Relaxed structures: Y3TiO6

In Y3TiO6, every Y atom was replaced by Sc, La or Er. Each began in the structure of Y3TiO6, and the atoms and the lattice relaxed within its symmetry.

Y3TiO6 (P-62m), spin-polarized, relaxed in WC (SIESTA):
{"group": "P-62m", "cell": {"a": 6.79, "c": 4.233}, "sites": [["O", "1b", 0, 0, 0.5], ["O", "2d", "1/3", "2/3", 0.5], ["O", "3f", 0, 0.7247, 0], ["Ti", "1a", 0, 0, 0], ["Y", "3g", 0, 0.6394, 0.5]]}

Sc3TiO6 (P-62m), spin-polarized, relaxed in PBEsol (VASP):
{"group": "P-62m", "cell": {"a": 6.298, "c": 4.053}, "sites": [["O", "1b", 0, 0, 0.5], ["O", "2d", "1/3", "2/3", 0.5], ["O", "3f", 0, 0.705, 0], ["Sc", "3g", 0, 0.6384, 0.5], ["Ti", "1a", 0, 0, 0]]}

Sc3TiO6 (P-62m), spin-polarized, relaxed in WC (SIESTA):
{"group": "P-62m", "cell": {"a": 6.304, "c": 4.053}, "sites": [["O", "1b", 0, 0, 0.5], ["O", "2d", "1/3", "2/3", 0.5], ["O", "3f", 0, 0.7049, 0], ["Sc", "3g", 0, 0.6377, 0.5], ["Ti", "1a", 0, 0, 0]]}

La3TiO6 (P-62m), spin-polarized, relaxed in PBEsol (VASP):
{"group": "P-62m", "cell": {"a": 7.245, "c": 4.356}, "sites": [["La", "3g", 0, 0.6386, 0.5], ["O", "1b", 0, 0, 0.5], ["O", "2d", "1/3", "2/3", 0.5], ["O", "3f", 0, 0.7431, 0], ["Ti", "1a", 0, 0, 0]]}

La3TiO6 (P-62m), spin-polarized, relaxed in WC (SIESTA):
{"group": "P-62m", "cell": {"a": 7.27, "c": 4.401}, "sites": [["La", "3g", 0, 0.6403, 0.5], ["O", "1b", 0, 0, 0.5], ["O", "2d", "1/3", "2/3", 0.5], ["O", "3f", 0, 0.7438, 0], ["Ti", "1a", 0, 0, 0]]}

Sc3TiO6 (P-62m), held on the lattice of Y3TiO6, spin-polarized, relaxed in r2SCAN (VASP):
{"group": "P-62m", "cell": {"a": 6.829, "c": 4.236}, "sites": [["O", "1b", 0, 0, 0.5], ["O", "2d", "1/3", "2/3", 0.5], ["O", "3f", 0, 0.7219, 0], ["Sc", "3g", 0, 0.6368, 0.5], ["Ti", "1a", 0, 0, 0]]}

Sc3TiO6 (P-62m), held on the lattice of Y3TiO6, spin-polarized, relaxed in PBEsol (VASP):
{"group": "P-62m", "cell": {"a": 6.782, "c": 4.217}, "sites": [["O", "1b", 0, 0, 0.5], ["O", "2d", "1/3", "2/3", 0.5], ["O", "3f", 0, 0.7227, 0], ["Sc", "3g", 0, 0.6367, 0.5], ["Ti", "1a", 0, 0, 0]]}

Sc3TiO6 (P-62m), held on the lattice of Y3TiO6, spin-polarized, relaxed in WC (SIESTA):
{"group": "P-62m", "cell": {"a": 6.791, "c": 4.232}, "sites": [["O", "1b", 0, 0, 0.5], ["O", "2d", "1/3", "2/3", 0.5], ["O", "3f", 0, 0.7227, 0], ["Sc", "3g", 0, 0.6362, 0.5], ["Ti", "1a", 0, 0, 0]]}
